Relaxed surfaces of NiPt (R-3m)

Miller indices refer to the conventional cell with roughly a = 2.7 Å, c = 12.8 Å. A slab's termination, or an adsorbate's site, needn't be the most stable one. Unless it was free, the lattice is the bulk crystal's, which may come from another functional.

A (01-12) slab (7 Ni and 7 Pt atoms, net moment 8.4 μB), relaxed in r2SCAN:
14
Lattice="2.7017 0 0 0 4.5139 0 0 0 27.3935" pbc="T T F"
Pt 0 1.544 7.121
Ni 1.351 3.748 7.146
Pt 1.351 0.627 9.305
Ni 0 2.873 9.324
Ni 1.351 2.076 11.514
Pt 0 4.332 11.499
Ni 0 1.28 13.697
Pt 1.351 3.537 13.697
Ni 1.351 0.484 15.879
Pt 0 2.742 15.895
Pt 1.351 1.933 18.088
Ni 0 4.2 18.07
Ni 1.351 3.326 20.248
Pt 0 1.015 20.272

A (0001) slab (4 Ni and 4 Pt atoms, net moment 4.7 μB), relaxed in r2SCAN with the first 4 atoms held:
8
Lattice="2.7017 0 0 -1.3508 2.3397 0 0 0 29.0454" pbc="T T F"
Ni 0 1.56 11.346
Pt 0 0 13.464
Ni 1.351 0.78 15.582
Pt 0 1.56 17.7
Ni 0 0 7.132
Pt 1.351 0.78 9.247
Ni 0 0 19.815
Pt 1.351 0.78 21.863

A (1 0 -1 10) slab (20 Ni and 20 Pt atoms, net moment 24.7 μB), relaxed in r2SCAN:
40
Lattice="5.4034 0 0 0 8.8751 0 0 0 25.3868" pbc="T T F"
Pt 5.338 2.657 7.519
Ni 2.636 2.75 7.568
Ni 1.345 0.583 8.023
Ni 3.928 0.583 8.023
Pt 1.29 4.983 8.271
Pt 3.982 4.982 8.271
Pt 2.636 7.234 9.125
Pt 5.338 7.234 9.135
Ni 1.335 2.746 9.539
Ni 3.938 2.746 9.539
Ni 2.636 4.825 10.45
Ni 5.338 4.821 10.444
Pt 1.286 0.308 10.5
Pt 3.986 0.308 10.5
Ni 1.283 6.789 11.419
Ni 3.989 6.789 11.419
Pt 2.636 2.338 11.719
Pt 5.338 2.339 11.705
Ni 2.636 0 12.693
Ni 5.338 0 12.693
Pt 1.283 4.438 12.693
Pt 3.989 4.438 12.693
Pt 2.636 6.537 13.667
Pt 5.338 6.536 13.682
Ni 1.283 2.086 13.968
Ni 3.989 2.086 13.968
Ni 2.636 4.05 14.937
Ni 5.338 4.054 14.942
Pt 1.286 8.567 14.886
Pt 3.986 8.567 14.886
Ni 1.335 6.129 15.848
Ni 3.938 6.129 15.848
Pt 2.636 1.641 16.261
Pt 5.338 1.641 16.252
Pt 1.29 3.893 17.115
Pt 3.982 3.893 17.115
Ni 1.345 8.292 17.364
Ni 3.928 8.292 17.364
Ni 2.636 6.126 17.819
Pt 5.338 6.218 17.867

A (02-21) slab (18 Ni and 18 Pt atoms, net moment 21.9 μB), relaxed in r2SCAN:
36
Lattice="5.4034 0 0 -1.3508 8.5075 0 0 0 24.7044" pbc="T T F"
Ni 4.058 8.397 7.456
Pt 0.014 6.298 7.725
Pt 2.691 6.296 7.727
Ni 4.06 4.157 8.349
Ni 1.341 4.125 8.36
Pt 0.001 2 8.794
Pt 2.703 2.007 8.838
Ni 0.047 8.291 9.46
Ni 2.654 8.298 9.456
Pt 1.352 6.082 10.041
Pt 4.053 6.13 10.053
Ni -0.006 3.914 10.629
Ni 2.709 3.909 10.627
Pt 1.348 1.722 11.176
Pt 4.057 1.727 11.171
Ni 1.352 8.084 11.779
Ni 4.052 8.084 11.796
Pt 0 5.898 12.352
Pt 2.702 5.898 12.352
Ni 1.351 3.712 12.908
Ni 4.051 3.712 12.926
Pt 0.003 1.566 13.528
Pt 2.697 1.562 13.533
Ni 0.006 7.882 14.076
Ni 2.694 7.887 14.078
Pt 1.351 5.666 14.651
Pt 4.052 5.714 14.663
Ni -0.047 3.505 15.245
Ni 2.749 3.498 15.249
Pt 1.35 1.289 15.911
Pt 4.052 1.281 15.867
Ni 4.062 7.671 16.345
Ni 1.344 7.639 16.355
Pt -0.014 5.498 16.98
Pt 2.712 5.5 16.978
Ni 1.345 3.399 17.249
